Relaxed crystal structures

Zr42Ru14O14Se (P1), no spin, relaxed in r2SCAN:
{"group": "P1", "cell": {"a": 12.962, "b": 11.571, "c": 8.976, "alpha": 89.01, "beta": 89.52, "gamma": 63.45}, "sites": [["Zr", "1a", 0.995, 0.067, 0.268], ["Zr", "1a", 0.2888, 0.9152, 0.245], ["Zr", "1a", 0.5683, 0.7635, 0.2505], ["Zr", "1a", 0.8526, 0.6191, 0.2519], ["Zr", "1a", 0.1397, 0.4767, 0.2517], ["Zr", "1a", 0.4281, 0.3301, 0.252], ["Zr", "1a", 0.7101, 0.1953, 0.2491], ["Zr", "1a", -0.0026, 0.9227, 0.7333], ["Zr", "1a", 0.2836, 0.7904, 0.7606], ["Zr", "1a", 0.567, 0.6516, 0.7585], ["Zr", "1a", 0.853, 0.5062, 0.7611], ["Zr", "1a", 0.14, 0.3638, 0.7618], ["Zr", "1a", 0.4275, 0.2205, 0.7606], ["Zr", "1a", 0.7111, 0.0776, 0.7596], ["Zr", "1a", -0.004, 0.3589, 0.0698], ["Zr", "1a", 0.2842, 0.2134, 0.0698], ["Zr", "1a", 0.5673, 0.07, 0.0681], ["Zr", "1a", 0.8434, 0.9184, 0.0753], ["Zr", "1a", 0.1502, 0.7618, 0.0828], ["Zr", "1a", 0.4285, 0.6408, 0.0682], ["Zr", "1a", 0.7101, 0.5013, 0.0685], ["Zr", "1a", -0.0036, 0.3585, 0.451], ["Zr", "1a", 0.2832, 0.2167, 0.4511], ["Zr", "1a", 0.5689, 0.0736, 0.451], ["Zr", "1a", 0.8516, 0.9289, 0.4437], ["Zr", "1a", 0.1458, 0.7728, 0.4455], ["Zr", "1a", 0.4271, 0.6429, 0.4481], ["Zr", "1a", 0.7101, 0.5031, 0.4493], ["Zr", "1a", -0.0041, 0.6255, 0.9423], ["Zr", "1a", 0.2835, 0.4823, 0.9417], ["Zr", "1a", 0.565, 0.3461, 0.9421], ["Zr", "1a", 0.8408, 0.2241, 0.9326], ["Zr", "1a", 0.153, 0.0692, 0.9301], ["Zr", "1a", 0.4301, 0.9146, 0.94], ["Zr", "1a", 0.7109, 0.7699, 0.941], ["Zr", "1a", -0.004, 0.6265, 0.5648], ["Zr", "1a", 0.284, 0.4805, 0.565], ["Zr", "1a", 0.567, 0.342, 0.5609], ["Zr", "1a", 0.8511, 0.201, 0.5626], ["Zr", "1a", 0.1426, 0.0565, 0.5672], ["Zr", "1a", 0.427, 0.9114, 0.5585], ["Zr", "1a", 0.7118, 0.7689, 0.5621], ["Ru", "1a", -0.0078, 0.7282, 0.265], ["Ru", "1a", 0.292, 0.5788, 0.268], ["Ru", "1a", 0.5682, 0.4535, 0.2627], ["Ru", "1a", 0.8488, 0.3194, 0.2673], ["Ru", "1a", 0.142, 0.1748, 0.2675], ["Ru", "1a", 0.4299, 0.0276, 0.2694], ["Ru", "1a", 0.7077, 0.881, 0.2675], ["Ru", "1a", -0.0035, 0.25, 0.7407], ["Ru", "1a", 0.2881, 0.1046, 0.7384], ["Ru", "1a", 0.5695, 0.9594, 0.7446], ["Ru", "1a", 0.8514, 0.8157, 0.7477], ["Ru", "1a", 0.1425, 0.6709, 0.7473], ["Ru", "1a", 0.4252, 0.5319, 0.7474], ["Ru", "1a", 0.7055, 0.3943, 0.7398], ["Se", "1a", -0.0026, -0.006, -0.0015], ["O", "1a", 0.283, 0.8522, 0.0026], ["O", "1a", 0.5668, 0.7077, 0.0041], ["O", "1a", 0.8526, 0.5649, 0.0054], ["O", "1a", 0.1409, 0.4194, 0.0067], ["O", "1a", 0.4285, 0.2769, 0.0054], ["O", "1a", 0.7105, 0.1356, 0.0036], ["O", "1a", -0.0022, -0.005, 0.5014], ["O", "1a", 0.2832, 0.851, 0.5063], ["O", "1a", 0.5677, 0.7067, 0.5054], ["O", "1a", 0.853, 0.5644, 0.5069], ["O", "1a", 0.1398, 0.4209, 0.5074], ["O", "1a", 0.4274, 0.277, 0.5072], ["O", "1a", 0.7113, 0.1349, 0.5048], ["O", "1a", 0.1428, 0.8874, 0.2624]]}

Zr42Ru14O14N (P1), no spin, relaxed in r2SCAN:
{"group": "P1", "cell": {"a": 12.907, "b": 11.53, "c": 8.897, "alpha": 89.83, "beta": 89.88, "gamma": 63.42}, "sites": [["Zr", "1a", 0.995, 0.063, 0.25], ["Zr", "1a", 0.2921, 0.916, 0.2566], ["Zr", "1a", 0.5714, 0.7677, 0.2573], ["Zr", "1a", 0.8557, 0.622, 0.2574], ["Zr", "1a", 0.1428, 0.4797, 0.2574], ["Zr", "1a", 0.4302, 0.3351, 0.2563], ["Zr", "1a", 0.7138, 0.1971, 0.2556], ["Zr", "1a", -0.0001, 0.938, 0.7598], ["Zr", "1a", 0.2856, 0.7952, 0.7589], ["Zr", "1a", 0.5695, 0.6544, 0.7594], ["Zr", "1a", 0.856, 0.5105, 0.7599], ["Zr", "1a", 0.1428, 0.3681, 0.7597], ["Zr", "1a", 0.4299, 0.2236, 0.7586], ["Zr", "1a", 0.7158, 0.081, 0.7575], ["Zr", "1a", -0.0013, 0.36, 0.0695], ["Zr", "1a", 0.2874, 0.2166, 0.0682], ["Zr", "1a", 0.5743, 0.0737, 0.0671], ["Zr", "1a", 0.8599, 0.9333, 0.0658], ["Zr", "1a", 0.138, 0.7894, 0.068], ["Zr", "1a", 0.4271, 0.647, 0.0689], ["Zr", "1a", 0.712, 0.5039, 0.0686], ["Zr", "1a", -0.0008, 0.3616, 0.4502], ["Zr", "1a", 0.2871, 0.217, 0.4493], ["Zr", "1a", 0.5741, 0.0742, 0.4483], ["Zr", "1a", 0.8582, 0.9314, 0.4464], ["Zr", "1a", 0.143, 0.7796, 0.4483], ["Zr", "1a", 0.4276, 0.6471, 0.4485], ["Zr", "1a", 0.7122, 0.5053, 0.4506], ["Zr", "1a", -0.0013, 0.6311, 0.9471], ["Zr", "1a", 0.2866, 0.4878, 0.9471], ["Zr", "1a", 0.5718, 0.3468, 0.946], ["Zr", "1a", 0.859, 0.2003, 0.9455], ["Zr", "1a", 0.1401, 0.0619, 0.9426], ["Zr", "1a", 0.4284, 0.9175, 0.9466], ["Zr", "1a", 0.714, 0.7748, 0.9478], ["Zr", "1a", -0.001, 0.6297, 0.5687], ["Zr", "1a", 0.2871, 0.4856, 0.568], ["Zr", "1a", 0.5719, 0.3453, 0.5662], ["Zr", "1a", 0.8573, 0.2017, 0.5649], ["Zr", "1a", 0.1425, 0.0612, 0.5702], ["Zr", "1a", 0.4285, 0.9169, 0.5678], ["Zr", "1a", 0.7141, 0.7751, 0.5676], ["Ru", "1a", -0.0049, 0.7331, 0.2585], ["Ru", "1a", 0.2916, 0.5854, 0.2615], ["Ru", "1a", 0.5707, 0.457, 0.2598], ["Ru", "1a", 0.8526, 0.321, 0.2632], ["Ru", "1a", 0.1436, 0.1767, 0.2608], ["Ru", "1a", 0.4333, 0.0307, 0.2594], ["Ru", "1a", 0.7146, 0.8838, 0.259], ["Ru", "1a", 0, 0.2525, 0.7523], ["Ru", "1a", 0.286, 0.1087, 0.7543], ["Ru", "1a", 0.5711, 0.9638, 0.757], ["Ru", "1a", 0.8562, 0.8213, 0.7566], ["Ru", "1a", 0.1437, 0.6775, 0.7555], ["Ru", "1a", 0.4287, 0.5354, 0.7561], ["Ru", "1a", 0.7136, 0.3934, 0.7526], ["N", "1a", 0.0015, -0.0028, 0.0063], ["O", "1a", 0.2832, 0.8574, 0.0085], ["O", "1a", 0.5714, 0.71, 0.0078], ["O", "1a", 0.8555, 0.5677, 0.0074], ["O", "1a", 0.143, 0.4236, 0.0081], ["O", "1a", 0.4302, 0.2807, 0.0061], ["O", "1a", 0.7141, 0.1392, 0.0058], ["O", "1a", 0.0018, -0.0031, 0.5074], ["O", "1a", 0.2841, 0.8564, 0.5086], ["O", "1a", 0.5715, 0.71, 0.5091], ["O", "1a", 0.8549, 0.5683, 0.5099], ["O", "1a", 0.1434, 0.4233, 0.5091], ["O", "1a", 0.4302, 0.2803, 0.5089], ["O", "1a", 0.7151, 0.1381, 0.5072], ["O", "1a", 0.1444, 0.8917, 0.2638]]}
